Relaxed structures: P4/mmm PdHg(110) on P63/mmc Ti(10-11)

5 cells of PdHg(110) on 5 of Ti(10-11), with [1-11] along [2-1-1-3]; the film is strained by +0.2% and −4.8% in the plane and +3.2% along its normal. The learned potential PET-MAD placed the film on the substrate, for up to three pairs of terminations. DFT then relaxed up to 6 Å on each side of the interface, with the rest of the substrate held and the rest of the film rigid, and the same atoms of each slab alone.

The interface (30 Hg, 30 Pd and 60 Ti atoms), relaxed in r2SCAN+rVV10:
120
Lattice="1.465 5.2863 0 -13.185 5.2863 0 0 0 38.4" pbc="T T F"
Ti -11.729 5.172 6.868
Ti -8.799 5.172 6.868
Ti -5.869 5.172 6.868
Ti -2.939 5.172 6.868
Ti -0.009 5.172 6.868
Ti -4.406 2.736 7.253
Ti -1.476 2.736 7.253
Ti -11.731 8.022 7.253
Ti -8.801 8.022 7.253
Ti -5.871 8.022 7.253
Ti 0.001 1.008 8.895
Ti -10.254 6.294 8.895
Ti -7.324 6.294 8.895
Ti -4.394 6.294 8.895
Ti -1.464 6.294 8.895
Ti -8.794 3.883 9.327
Ti -5.864 3.883 9.327
Ti -2.934 3.883 9.327
Ti -0.004 3.883 9.327
Ti -10.259 9.17 9.327
Ti -4.396 2.244 11.161
Ti -1.466 2.244 11.161
Ti -11.721 7.53 11.161
Ti -8.791 7.53 11.161
Ti -5.861 7.53 11.161
Ti -10.255 5.09 11.53
Ti -7.325 5.09 11.53
Ti -4.395 5.09 11.53
Ti -1.465 5.09 11.53
Ti -11.72 10.376 11.53
Ti -5.86 3.461 13.385
Ti -2.93 3.461 13.385
Ti 0 3.461 13.385
Ti -10.255 8.748 13.385
Ti -7.325 8.748 13.385
Ti -1.455 1.004 13.743
Ti -11.719 6.295 13.741
Ti -8.78 6.304 13.741
Ti -5.847 6.306 13.746
Ti -2.909 6.295 13.744
Ti -10.288 4.711 15.641
Ti -7.338 4.713 15.632
Ti -4.4 4.713 15.638
Ti -1.467 4.688 15.677
Ti -11.75 9.954 15.659
Ti 0.044 2.211 15.948
Ti -7.284 7.573 15.945
Ti -4.325 7.556 15.929
Ti -2.868 2.251 15.969
Ti -10.194 7.544 15.96
Ti -11.778 5.814 17.849
Ti -8.813 5.895 17.789
Ti -5.849 5.908 17.78
Ti -2.958 5.914 17.833
Ti -0.002 5.854 17.877
Ti -7.127 3.416 18.106
Ti -4.23 3.411 18.081
Ti -1.29 3.352 18.139
Ti -11.608 8.595 18.106
Ti -8.658 8.682 18.109
Pd -4.326 7.109 19.846
Pd -0.006 1.633 19.962
Pd -8.506 4.62 20.036
Hg -7.213 7.126 20.038
Hg -2.915 1.888 20.138
Hg -10.361 6.895 20.114
Pd -2.529 4.638 20.168
Pd -9.898 9.623 20.182
Hg 0.36 4.393 20.344
Hg -5.431 4.595 20.286
Hg -1.341 3.107 22.415
Hg -3.458 6.242 22.4
Pd -4.14 3.58 22.529
Hg -7.088 4.006 22.474
Pd -9.741 4.996 22.548
Hg -12.502 5.505 22.462
Hg -8.88 7.618 22.454
Pd -11.667 8.098 22.466
Pd -0.688 5.784 22.559
Pd -6.209 6.622 22.554
Pd -0.356 1.611 24.711
Hg -3.143 2.078 24.688
Pd -5.93 2.544 24.683
Hg 0.401 4.24 24.672
Pd -2.393 4.716 24.692
Hg -5.18 5.177 24.687
Pd -7.966 5.806 24.714
Hg -10.738 6.457 24.69
Hg -7.239 8.449 24.715
Pd -9.994 9.092 24.691
Hg -1.37 3.168 26.879
Pd -4.153 3.697 26.882
Hg -6.937 4.225 26.879
Pd -9.72 4.755 26.882
Hg -12.504 5.282 26.879
Pd -0.637 5.812 26.882
Hg -3.421 6.34 26.879
Pd -6.204 6.869 26.882
Hg -8.988 7.397 26.879
Pd -11.771 7.927 26.882
Pd -0.346 1.585 29.073
Hg -3.129 2.111 29.073
Pd -5.913 2.642 29.073
Hg 0.387 4.226 29.073
Pd -2.397 4.757 29.073
Hg -5.18 5.283 29.073
Pd -7.964 5.814 29.073
Hg -10.747 6.341 29.073
Hg -7.231 8.455 29.073
Pd -10.015 8.986 29.073
Pd -4.153 3.697 31.114
Pd -9.72 4.754 31.114
Pd -0.637 5.811 31.114
Pd -6.204 6.868 31.114
Pd -11.771 7.926 31.114
Hg -1.369 3.167 31.538
Hg -6.936 4.225 31.538
Hg -12.503 5.282 31.538
Hg -3.42 6.339 31.538
Hg -8.987 7.396 31.538

The strained slab of P4/mmm PdHg(110) alone (30 Hg and 30 Pd atoms), relaxed in r2SCAN+rVV10:
60
Lattice="1.465 5.2863 0 -13.185 5.2863 0 0 0 25.6" pbc="T T F"
Hg -3.157 2.085 7.103
Hg 0.36 4.199 7.105
Hg -5.208 5.257 7.106
Hg -10.775 6.315 7.104
Hg -7.258 8.428 7.104
Pd -0.375 1.556 7.508
Pd -5.94 2.614 7.508
Pd -2.424 4.728 7.509
Pd -7.993 5.786 7.509
Pd -10.041 8.958 7.508
Hg -1.4 3.142 9.519
Pd -4.183 3.672 9.545
Hg -6.967 4.2 9.519
Pd -9.75 4.729 9.545
Hg -12.533 5.258 9.519
Pd -0.667 5.785 9.545
Hg -3.45 6.315 9.519
Pd -6.234 6.843 9.543
Hg -9.017 7.373 9.52
Pd -11.801 7.901 9.543
Pd -0.374 1.557 11.689
Hg -3.157 2.085 11.719
Pd -5.941 2.614 11.689
Hg 0.359 4.2 11.718
Pd -2.425 4.729 11.689
Hg -5.209 5.257 11.718
Pd -7.992 5.785 11.689
Hg -10.775 6.315 11.719
Hg -7.259 8.429 11.719
Pd -10.043 8.958 11.689
Hg -1.399 3.141 13.899
Pd -4.183 3.671 13.902
Hg -6.966 4.199 13.899
Pd -9.749 4.728 13.902
Hg -12.533 5.256 13.899
Pd -0.667 5.785 13.902
Hg -3.45 6.313 13.899
Pd -6.234 6.843 13.902
Hg -9.017 7.37 13.899
Pd -11.8 7.9 13.902
Pd -0.375 1.558 16.093
Hg -3.158 2.085 16.094
Pd -5.942 2.616 16.093
Hg 0.358 4.199 16.094
Pd -2.426 4.73 16.093
Hg -5.209 5.257 16.094
Pd -7.993 5.787 16.093
Hg -10.776 6.314 16.094
Hg -7.26 8.428 16.094
Pd -10.044 8.959 16.093
Pd -4.182 3.67 18.134
Pd -9.749 4.727 18.134
Pd -0.666 5.785 18.134
Pd -6.233 6.842 18.134
Pd -11.8 7.899 18.134
Hg -1.398 3.141 18.559
Hg -6.965 4.198 18.559
Hg -12.532 5.255 18.559
Hg -3.449 6.313 18.559
Hg -9.016 7.37 18.559
